Relaxed crystal structures

K5HCl4 (I4/m), relaxed in r2SCAN+rVV10:
{"group": "I4/m", "cell": {"a": 9.703, "c": 6.181}, "sites": [["K", "2a", 0, 0, 0], ["K", "8h", 0.2135, 0.4053, 0], ["H", "2b", 0, 0, 0.5], ["Cl", "8h", 0.0958, 0.6998, 0]]}

SiH2Cl2 (Pbcn), relaxed in r2SCAN+rVV10:
{"group": "Pbcn", "cell": {"a": 4.231, "b": 8.563, "c": 10.476}, "sites": [["Si", "4c", 0, 0.2607, 0.25], ["Cl", "8d", 0.2097, 0.1224, 0.114], ["H", "8d", 0.2453, 0.353, 0.3144]]}

Be2HCl3 (P-31m), relaxed in r2SCAN+rVV10:
{"group": "P-31m", "cell": {"a": 5.846, "c": 7.443}, "sites": [["Be", "4h", "1/3", "2/3", 0.1891], ["H", "2c", "1/3", "2/3", 0], ["Cl", "6k", 0.3472, 0, 0.2794]]}

Be2Cl3F (P-31m), relaxed in r2SCAN+rVV10:
{"group": "P-31m", "cell": {"a": 5.851, "c": 7.753}, "sites": [["Be", "4h", "1/3", "2/3", 0.1977], ["F", "2c", "1/3", "2/3", 0], ["Cl", "6k", 0.3484, 0, 0.2888]]}

SiHCl3 (P63), relaxed in r2SCAN+rVV10:
{"group": "P6_3", "cell": {"a": 6.878, "c": 6.066}, "sites": [["Si", "2b", "1/3", "2/3", 0.366], ["H", "2b", "1/3", "2/3", 0.6072], ["Cl", "6c", 0.6438, 0.7525, 0.2507]]}

Be2HCl3 (Cmcm), relaxed in r2SCAN+rVV10:
{"group": "Cmcm", "cell": {"a": 6.822, "b": 7.708, "c": 9.498}, "sites": [["Be", "8f", 0, 0.0288, 0.1341], ["H", "4c", 0, 0.9042, 0.25], ["Cl", "4c", 0, 0.2476, 0.25], ["Cl", "8e", 0.2278, 0, 0]]}

Be2HCl3 (C2), relaxed in r2SCAN+rVV10:
{"group": "I2", "cell": {"a": 4.849, "b": 5.606, "c": 8.137, "beta": 95.99}, "sites": [["Be", "4c", 0.2256, 0, 0.115], ["H", "2a", 0, 0.086, 0], ["Cl", "2b", 0.5, 0.8074, 0], ["Cl", "4c", 0.0667, 0.7892, 0.2846]]}

Be3HCl5 (Cc), relaxed in r2SCAN+rVV10:
{"group": "Cc", "cell": {"a": 8.638, "b": 19.718, "c": 6.278, "beta": 132.17}, "sites": [["Be", "4a", 0.006, 0.8855, 0.012], ["Be", "4a", -0.0991, -0.009, 0.1312], ["Be", "4a", 0.7135, 0.7608, 0.5466], ["H", "4a", 0.9994, 0.927, 0.1911], ["Cl", "4a", 0.7104, 0.8544, 0.675], ["Cl", "4a", 0.1877, 0.8065, 0.2674], ["Cl", "4a", 0.1357, 0.9408, 0.8941], ["Cl", "4a", 0.7164, -0.0233, 0.2191], ["Cl", "4a", -0.0239, 0.7463, 0.615]]}

Be3HCl5 (Cc), relaxed in r2SCAN+rVV10:
{"group": "Cc", "cell": {"a": 6.466, "b": 19.796, "c": 6.672, "beta": 122.4}, "sites": [["Be", "4a", 0.019, 0.8634, 0.012], ["Be", "4a", 0.2195, 0.0055, 0.3391], ["Be", "4a", 0.8237, 0.7365, 0.6768], ["H", "4a", 0.2413, 0.83, 0.1797], ["Cl", "4a", 0.9623, 0.9312, 0.2039], ["Cl", "4a", 0.7289, 0.7992, 0.8557], ["Cl", "4a", 0.0422, 0.9049, 0.7474], ["Cl", "4a", 0.4356, 0.0006, 0.201], ["Cl", "4a", 0.1925, 0.7288, 0.8444]]}

Be3HCl5 (Cc), relaxed in r2SCAN+rVV10:
{"group": "Cc", "cell": {"a": 8.008, "b": 21.323, "c": 5.542, "beta": 126.75}, "sites": [["Be", "4a", -0.1907, 0.8763, -0.0575], ["Be", "4a", 0.0372, 0.01, 0.3415], ["Be", "4a", 1, 0.7388, 1], ["H", "4a", 0.14, 0.0006, 0.1822], ["Cl", "4a", 0.7764, 0.9549, 0.1141], ["Cl", "4a", 0.9632, 0.8035, 1.2345], ["Cl", "4a", 0.5061, 0.8503, 0.633], ["Cl", "4a", -0.0291, 0.8973, 0.7813], ["Cl", "4a", 0.2671, 0.7574, 1.0527]]}

Be3HCl5 (C2/m), relaxed in r2SCAN+rVV10:
{"group": "I2/m", "cell": {"a": 9.913, "b": 14.95, "c": 5.033, "beta": 90.1}, "sites": [["Be", "4g", 0, 0.0667, 0], ["Be", "4g", 0, 0.2391, 0], ["Be", "4g", 0, 0.413, 0], ["H", "4i", 0.076, 0, 0.1543], ["Cl", "8j", 0.1128, 0.1521, 0.7853], ["Cl", "8j", 0.1115, 0.3263, 0.2174], ["Cl", "4i", 0.1127, 0.5, 0.786]]}
